Relaxed structures from a DFT study of the step HfCl4 → HfCl3* + Cl* on bare Ru(0001)

They can include metastable forms, forms that only their symmetry keeps from distorting, and reference structures, such as a clean host or a free molecule. Many lattices were held, and may come from another functional. Learned potentials proposed many of the starting structures, and made any amorphous part.

A slab (4 Cl, 1 Hf and 64 Ru atoms), relaxed in r2SCAN+rVV10 with the first 32 atoms held:
69
Lattice="10.788 0 0 -5.394 9.3427 0 0 0 20" pbc="T T F"
Ru 0 1.557 4.75
Ru 2.697 1.557 4.75
Ru 5.394 1.557 4.75
Ru 8.091 1.557 4.75
Ru -1.348 3.893 4.75
Ru 1.348 3.893 4.75
Ru 4.045 3.893 4.75
Ru 6.743 3.893 4.75
Ru -2.697 6.228 4.75
Ru 0 6.228 4.75
Ru 2.697 6.228 4.75
Ru 5.394 6.228 4.75
Ru -4.045 8.564 4.75
Ru -1.348 8.564 4.75
Ru 1.348 8.564 4.75
Ru 4.045 8.564 4.75
Ru 1.348 0.779 6.876
Ru 4.045 0.779 6.876
Ru 6.743 0.779 6.876
Ru 9.44 0.779 6.876
Ru 0 3.114 6.876
Ru 2.697 3.114 6.876
Ru 5.394 3.114 6.876
Ru 8.091 3.114 6.876
Ru -1.348 5.45 6.876
Ru 1.348 5.45 6.876
Ru 4.045 5.45 6.876
Ru 6.743 5.45 6.876
Ru -2.697 7.786 6.876
Ru 0 7.786 6.876
Ru 2.697 7.786 6.876
Ru 5.394 7.786 6.876
Ru 2.702 1.544 8.995
Ru 8.096 1.549 8.997
Ru 0.017 1.552 9.01
Ru 5.396 1.556 9.012
Ru -1.345 3.88 8.968
Ru 1.349 3.888 8.993
Ru 4.057 3.889 8.988
Ru 6.754 3.892 9.007
Ru -2.691 6.225 9.027
Ru 0.006 6.237 8.971
Ru 2.706 6.229 9.004
Ru 5.411 6.235 9.01
Ru -4.044 8.56 9.008
Ru -1.336 8.556 9.014
Ru 1.363 8.565 9
Ru 4.06 8.555 9.01
Ru 1.322 0.788 11.04
Ru 4.081 0.786 11.038
Ru 6.742 0.78 11.044
Ru 9.451 0.781 11.049
Ru 5.419 3.072 11.036
Ru 8.109 3.092 11.044
Ru 4.028 5.461 11.044
Ru 0.026 7.794 11.043
Ru 2.705 7.82 11.046
Ru 5.37 7.821 11.048
Ru -0.039 3.106 11.051
Ru 2.7 3.114 11.058
Ru -1.304 5.422 11.052
Ru 6.708 5.411 11.122
Ru 1.338 5.451 11.065
Ru -2.685 7.848 11.125
Cl 2.687 4.669 12.983
Hf -2.157 5.922 13.385
Cl 6.404 5.043 13.607
Cl -2.531 8.286 13.618
Cl -0.717 5.086 15.012

A slab (4 Cl, 1 Hf and 64 Ru atoms), relaxed in rev-vdW-DF2 with the first 32 atoms held:
69
Lattice="10.788 0 0 -5.394 9.3427 0 0 0 20" pbc="T T F"
Ru 0 1.557 4.75
Ru 2.697 1.557 4.75
Ru 5.394 1.557 4.75
Ru 8.091 1.557 4.75
Ru -1.348 3.893 4.75
Ru 1.348 3.893 4.75
Ru 4.045 3.893 4.75
Ru 6.743 3.893 4.75
Ru -2.697 6.228 4.75
Ru 0 6.228 4.75
Ru 2.697 6.228 4.75
Ru 5.394 6.228 4.75
Ru -4.045 8.564 4.75
Ru -1.348 8.564 4.75
Ru 1.348 8.564 4.75
Ru 4.045 8.564 4.75
Ru 1.348 0.779 6.876
Ru 4.045 0.779 6.876
Ru 6.743 0.779 6.876
Ru 9.44 0.779 6.876
Ru 0 3.114 6.876
Ru 2.697 3.114 6.876
Ru 5.394 3.114 6.876
Ru 8.091 3.114 6.876
Ru -1.348 5.45 6.876
Ru 1.348 5.45 6.876
Ru 4.045 5.45 6.876
Ru 6.743 5.45 6.876
Ru -2.697 7.786 6.876
Ru 0 7.786 6.876
Ru 2.697 7.786 6.876
Ru 5.394 7.786 6.876
Ru 2.701 1.545 9.001
Ru 0.016 1.554 9.014
Ru 5.394 1.558 9.017
Ru 8.094 1.552 9.003
Ru -1.345 3.881 8.974
Ru 1.348 3.889 8.998
Ru 4.056 3.889 8.994
Ru 6.752 3.893 9.012
Ru -2.692 6.225 9.033
Ru 0.005 6.238 8.978
Ru 2.705 6.23 9.009
Ru 5.408 6.235 9.015
Ru -4.045 8.56 9.012
Ru -1.337 8.558 9.019
Ru 1.36 8.564 9.005
Ru 4.059 8.555 9.014
Ru 1.322 0.79 11.056
Ru 4.077 0.79 11.054
Ru 6.742 0.779 11.06
Ru 9.449 0.78 11.065
Ru -0.037 3.104 11.067
Ru 2.699 3.109 11.074
Ru 5.418 3.072 11.054
Ru 8.109 3.095 11.062
Ru -1.307 5.424 11.063
Ru 6.711 5.416 11.137
Ru 1.336 5.455 11.079
Ru 4.029 5.461 11.06
Ru -2.687 7.843 11.14
Ru 0.024 7.792 11.062
Ru 2.705 7.821 11.063
Ru 5.37 7.818 11.063
Cl 2.686 4.671 12.992
Hf -2.155 5.926 13.411
Cl 6.403 5.032 13.617
Cl -2.524 8.299 13.626
Cl -0.685 5.08 15.017

A slab (4 Cl, 1 Hf and 64 Ru atoms), relaxed in PBEsol with the first 32 atoms held:
69
Lattice="10.788 0 0 -5.394 9.3427 0 0 0 20" pbc="T T F"
Ru 0 1.557 4.75
Ru 2.697 1.557 4.75
Ru 5.394 1.557 4.75
Ru 8.091 1.557 4.75
Ru -1.348 3.893 4.75
Ru 1.348 3.893 4.75
Ru 4.045 3.893 4.75
Ru 6.743 3.893 4.75
Ru -2.697 6.228 4.75
Ru 0 6.228 4.75
Ru 2.697 6.228 4.75
Ru 5.394 6.228 4.75
Ru -4.045 8.564 4.75
Ru -1.348 8.564 4.75
Ru 1.348 8.564 4.75
Ru 4.045 8.564 4.75
Ru 1.348 0.779 6.876
Ru 4.045 0.779 6.876
Ru 6.743 0.779 6.876
Ru 9.44 0.779 6.876
Ru 0 3.114 6.876
Ru 2.697 3.114 6.876
Ru 5.394 3.114 6.876
Ru 8.091 3.114 6.876
Ru -1.348 5.45 6.876
Ru 1.348 5.45 6.876
Ru 4.045 5.45 6.876
Ru 6.743 5.45 6.876
Ru -2.697 7.786 6.876
Ru 0 7.786 6.876
Ru 2.697 7.786 6.876
Ru 5.394 7.786 6.876
Ru 2.701 1.544 8.976
Ru 0.017 1.553 8.987
Ru 5.395 1.557 8.99
Ru 8.095 1.55 8.977
Ru -1.344 3.88 8.951
Ru 1.348 3.888 8.973
Ru 4.058 3.888 8.969
Ru 6.753 3.893 8.989
Ru -2.691 6.225 9.005
Ru 0.006 6.239 8.954
Ru 2.705 6.23 8.983
Ru 5.411 6.235 8.99
Ru -4.044 8.56 8.989
Ru -1.336 8.557 8.996
Ru 1.362 8.564 8.98
Ru 4.059 8.554 8.988
Ru 1.32 0.789 11.004
Ru 4.079 0.79 11.003
Ru 6.741 0.78 11.006
Ru 9.451 0.781 11.01
Ru -0.04 3.103 11.014
Ru 2.7 3.116 11.023
Ru 5.42 3.07 11.004
Ru 8.11 3.094 11.011
Ru -1.303 5.421 11.011
Ru 1.341 5.451 11.029
Ru 4.024 5.459 11.011
Ru 0.026 7.794 11.012
Ru 2.705 7.823 11.009
Ru 5.367 7.822 11.012
Ru 6.709 5.412 11.086
Ru -2.684 7.848 11.09
Cl 2.683 4.668 12.895
Hf -2.174 5.937 13.334
Cl 6.395 5.049 13.511
Cl -2.547 8.298 13.521
Cl -0.772 5.126 15
